Relaxed structures: R-3m Bi2Te3(0001) on Cmc21 Cs2S3(110)

6 cells of Bi2Te3(0001) on 2 of Cs2S3(110), with [10-10] along [001]; the film is strained by +4.9% and +1.5% in the plane and −4.2% along its normal. The learned potential PET-MAD placed the film on the substrate, for up to three pairs of terminations. DFT then relaxed up to 6 Å on each side of the interface, with the rest of the substrate held and the rest of the film rigid, and the same atoms of each slab alone.

The interface (36 Bi, 24 Cs, 36 S and 54 Te atoms), relaxed in r2SCAN+rVV10:
150
Lattice="0 7.9851 0 -13.3714 0 0 0 0 61.44" pbc="T T F"
S -9.717 6.792 6.699
S -3.032 6.792 6.699
Cs -13.045 7.778 6.656
Cs -6.359 7.778 6.656
S -10.871 5.604 7.945
S -4.185 5.604 7.945
Cs -9.907 1.892 8.51
Cs -3.222 1.892 8.51
S -13.249 2.611 8.902
S -6.563 2.611 8.902
S -11.406 6.726 9.619
S -4.72 6.726 9.619
Cs -8.052 5.738 9.776
Cs -1.366 5.738 9.776
S -7.179 1.475 10.539
S -0.494 1.475 10.539
S -8.521 2.646 11.633
S -1.835 2.646 11.633
Cs -11.863 3.948 11.931
Cs -5.177 3.948 11.931
Cs -10.652 7.94 12.78
Cs -3.966 7.94 12.78
S -7.308 6.638 13.078
S -0.622 6.638 13.078
S -8.637 5.485 14.19
S -1.951 5.485 14.19
Cs -7.682 1.725 14.859
Cs -0.997 1.725 14.859
S -11.001 2.646 15.174
S -4.315 2.646 15.174
S -9.228 6.638 15.82
S -2.543 6.638 15.82
Cs -12.546 5.717 16.135
Cs -5.861 5.717 16.135
S -11.592 1.493 16.803
S -4.906 1.493 16.803
S -12.921 2.646 17.916
S -6.235 2.646 17.916
Cs -9.577 3.948 18.214
Cs -2.892 3.948 18.214
Cs -8.366 7.94 19.062
Cs -1.68 7.94 19.062
S -11.638 6.636 19.426
S -4.979 6.597 19.454
S -6.354 5.426 20.501
S -13.029 5.47 20.457
Cs -5.454 1.684 21.185
Cs -12.231 1.752 21.192
S -2.142 2.829 21.269
S -8.827 2.694 21.369
S -0.388 6.64 22.015
S -7.05 6.563 22.1
Cs -10.395 5.922 22.694
Cs -3.715 5.897 22.726
S -2.495 1.543 22.863
S -9.429 1.532 22.988
S -3.737 2.507 24.202
S -10.636 2.698 24.193
Cs -7.147 3.556 24.281
Cs -0.534 3.922 24.28
Te -0.471 1.625 27.34
Te -9.348 1.65 27.311
Te -11.591 5.649 27.296
Te -2.715 5.65 27.302
Te -4.974 1.668 27.354
Te -7.161 5.677 27.408
Bi -11.598 3.009 28.949
Bi -7.169 2.983 29.03
Bi -2.706 3.01 28.957
Bi -4.921 7.035 29.011
Bi -0.463 6.974 28.959
Bi -9.388 7.053 29.005
Te -11.629 0.385 30.937
Te -2.684 0.385 30.935
Te -0.466 4.366 30.921
Te -7.156 0.357 30.955
Te -9.416 4.369 30.973
Te -4.906 4.382 30.957
Bi -9.386 1.754 32.947
Bi -4.928 1.754 32.947
Bi -0.471 1.754 32.947
Bi -11.614 5.747 32.947
Bi -7.157 5.747 32.947
Bi -2.7 5.747 32.947
Te -11.614 3.103 34.588
Te -7.156 3.103 34.588
Te -2.699 3.103 34.588
Te -9.385 7.096 34.588
Te -4.928 7.096 34.588
Te -0.471 7.096 34.588
Te -11.614 0.372 37.459
Te -7.156 0.372 37.459
Te -2.699 0.372 37.459
Te -9.385 4.364 37.459
Te -4.928 4.364 37.459
Te -0.471 4.364 37.459
Bi -9.386 1.721 39.1
Bi -4.928 1.721 39.1
Bi -0.471 1.721 39.1
Bi -11.614 5.713 39.1
Bi -7.157 5.713 39.1
Bi -2.7 5.713 39.1
Te -11.614 3.067 41.065
Te -7.157 3.067 41.065
Te -2.699 3.067 41.065
Te -9.385 7.06 41.065
Te -4.928 7.06 41.065
Te -0.471 7.06 41.065
Bi -11.614 0.424 43.031
Bi -7.157 0.424 43.031
Bi -2.7 0.424 43.031
Bi -9.386 4.416 43.031
Bi -4.928 4.416 43.031
Bi -0.471 4.416 43.031
Te -9.385 1.772 44.672
Te -4.928 1.772 44.672
Te -0.471 1.772 44.672
Te -11.614 5.765 44.672
Te -7.156 5.765 44.672
Te -2.699 5.765 44.672
Te -11.614 3.033 47.543
Te -7.156 3.033 47.543
Te -2.699 3.033 47.543
Te -9.385 7.026 47.543
Te -4.928 7.026 47.543
Te -0.471 7.026 47.543
Bi -11.614 0.39 49.185
Bi -7.157 0.39 49.185
Bi -2.7 0.39 49.185
Bi -9.386 4.383 49.185
Bi -4.928 4.383 49.185
Bi -0.471 4.383 49.185
Te -9.382 1.765 51.149
Te -4.925 1.765 51.149
Te -0.467 1.765 51.149
Te -11.61 5.757 51.149
Te -7.153 5.757 51.149
Te -2.696 5.757 51.149
Bi -11.606 3.131 53.159
Bi -7.149 3.131 53.159
Bi -2.692 3.131 53.159
Bi -9.378 7.124 53.159
Bi -4.92 7.124 53.159
Bi -0.463 7.124 53.159
Te -11.606 0.498 54.794
Te -7.149 0.498 54.794
Te -2.692 0.498 54.794
Te -9.377 4.49 54.794
Te -4.92 4.49 54.794
Te -0.463 4.49 54.794

The strained slab of R-3m Bi2Te3(0001) alone (36 Bi and 54 Te atoms), relaxed in r2SCAN+rVV10:
90
Lattice="0 7.9851 0 -13.3714 0 0 0 0 40.96" pbc="T T F"
Te -9.385 1.679 6.756
Te -4.927 1.678 6.752
Te -0.472 1.679 6.755
Te -11.614 5.671 6.756
Te -7.155 5.671 6.753
Te -2.701 5.671 6.753
Bi -11.614 3.03 8.389
Bi -7.155 3.029 8.388
Bi -2.7 3.03 8.389
Bi -9.384 7.022 8.389
Bi -4.928 7.022 8.389
Bi -0.472 7.022 8.389
Te -11.615 0.401 10.372
Te -7.157 0.401 10.372
Te -2.701 0.402 10.372
Te -9.386 4.394 10.372
Te -4.929 4.394 10.372
Te -0.472 4.394 10.372
Bi -9.388 1.777 12.359
Bi -4.931 1.777 12.359
Bi -0.474 1.777 12.359
Bi -11.617 5.77 12.359
Bi -7.16 5.77 12.359
Bi -2.703 5.77 12.359
Te -11.616 3.126 14
Te -7.159 3.126 14
Te -2.702 3.126 14
Te -9.387 7.119 14
Te -4.93 7.119 14
Te -0.473 7.119 14
Te -11.616 0.394 16.871
Te -7.159 0.394 16.871
Te -2.702 0.394 16.871
Te -9.388 4.387 16.871
Te -4.931 4.387 16.871
Te -0.473 4.387 16.871
Bi -9.388 1.744 18.513
Bi -4.931 1.744 18.513
Bi -0.474 1.744 18.513
Bi -11.617 5.736 18.513
Bi -7.16 5.736 18.513
Bi -2.702 5.736 18.513
Te -11.616 3.09 20.477
Te -7.159 3.09 20.477
Te -2.702 3.09 20.477
Te -9.388 7.083 20.477
Te -4.931 7.083 20.477
Te -0.473 7.083 20.477
Bi -11.617 0.447 22.444
Bi -7.16 0.447 22.444
Bi -2.703 0.447 22.444
Bi -9.388 4.439 22.444
Bi -4.931 4.439 22.444
Bi -0.474 4.439 22.444
Te -9.387 1.795 24.084
Te -4.93 1.795 24.084
Te -0.473 1.795 24.084
Te -11.616 5.788 24.084
Te -7.159 5.788 24.084
Te -2.702 5.788 24.084
Te -11.616 3.056 26.955
Te -7.159 3.056 26.955
Te -2.702 3.056 26.955
Te -9.388 7.049 26.955
Te -4.931 7.049 26.955
Te -0.473 7.049 26.955
Bi -11.617 0.413 28.597
Bi -7.16 0.413 28.597
Bi -2.702 0.413 28.597
Bi -9.388 4.405 28.597
Bi -4.931 4.405 28.597
Bi -0.474 4.405 28.597
Te -9.384 1.788 30.562
Te -4.927 1.788 30.562
Te -0.47 1.788 30.562
Te -11.613 5.78 30.562
Te -7.156 5.78 30.562
Te -2.699 5.78 30.562
Bi -11.609 3.154 32.571
Bi -7.152 3.154 32.571
Bi -2.695 3.154 32.571
Bi -9.38 7.147 32.571
Bi -4.923 7.147 32.571
Bi -0.466 7.147 32.571
Te -11.609 0.52 34.206
Te -7.151 0.52 34.206
Te -2.694 0.52 34.206
Te -9.38 4.513 34.206
Te -4.923 4.513 34.206
Te -0.466 4.513 34.206
